Relaxed point defects in CaY3Ag4 (P4/mmm)

Each is one defect in a periodic cell, named by the atoms that it adds and removes. Nearby atoms may have rearranged, and its site needn't be the most stable one. Unless it was free, the lattice is the bulk crystal's, which may come from another functional.

One Ca vacancy (Ag24Ca5Y18), relaxed in r2SCAN:
47
Lattice="-5.1453 5.1453 7.2528 -5.1453 5.1453 -7.2528 -15.4359 0 0" pbc="T T T"
Ag -12.863 5.145 -5.378
Ag -7.818 5.133 -5.338
Ag -17.908 5.157 -5.338
Y -5.145 5.145 -3.801
Y -7.72 2.571 -3.602
Y -2.573 2.573 -3.626
Y -10.296 5.138 -3.616
Y -15.431 5.152 -3.616
Y -18.006 7.719 -3.602
Ag -5.115 2.617 -1.878
Ag -15.426 2.671 -1.913
Ag -18.053 5.11 -1.874
Ag -7.673 5.181 -1.874
Ag -10.3 7.619 -1.913
Ag -20.612 7.673 -1.878
Ag -10.337 2.549 -1.85
Ag -12.863 5.145 -1.837
Ag -15.389 7.741 -1.85
Ca -5.173 0.026 0
Y -17.9 2.472 0
Y -12.968 2.474 0
Y -7.718 2.584 0
Ca -10.296 5.096 0
Ca -5.145 5.145 0
Ca -15.431 5.195 0
Y -18.008 7.707 0
Y -12.759 7.816 0
Y -7.827 7.819 0
Ca -20.553 10.264 0
Ag -10.337 2.549 1.85
Ag -12.863 5.145 1.837
Ag -15.389 7.741 1.85
Ag -5.115 2.617 1.878
Ag -15.426 2.671 1.913
Ag -18.053 5.11 1.874
Ag -7.673 5.181 1.874
Ag -10.3 7.619 1.913
Ag -20.612 7.673 1.878
Y -7.72 2.571 3.602
Y -2.573 2.573 3.626
Y -10.296 5.138 3.616
Y -15.431 5.152 3.616
Y -18.006 7.719 3.602
Y -5.145 5.145 3.801
Ag -7.818 5.133 5.338
Ag -17.908 5.157 5.338
Ag -12.863 5.145 5.378
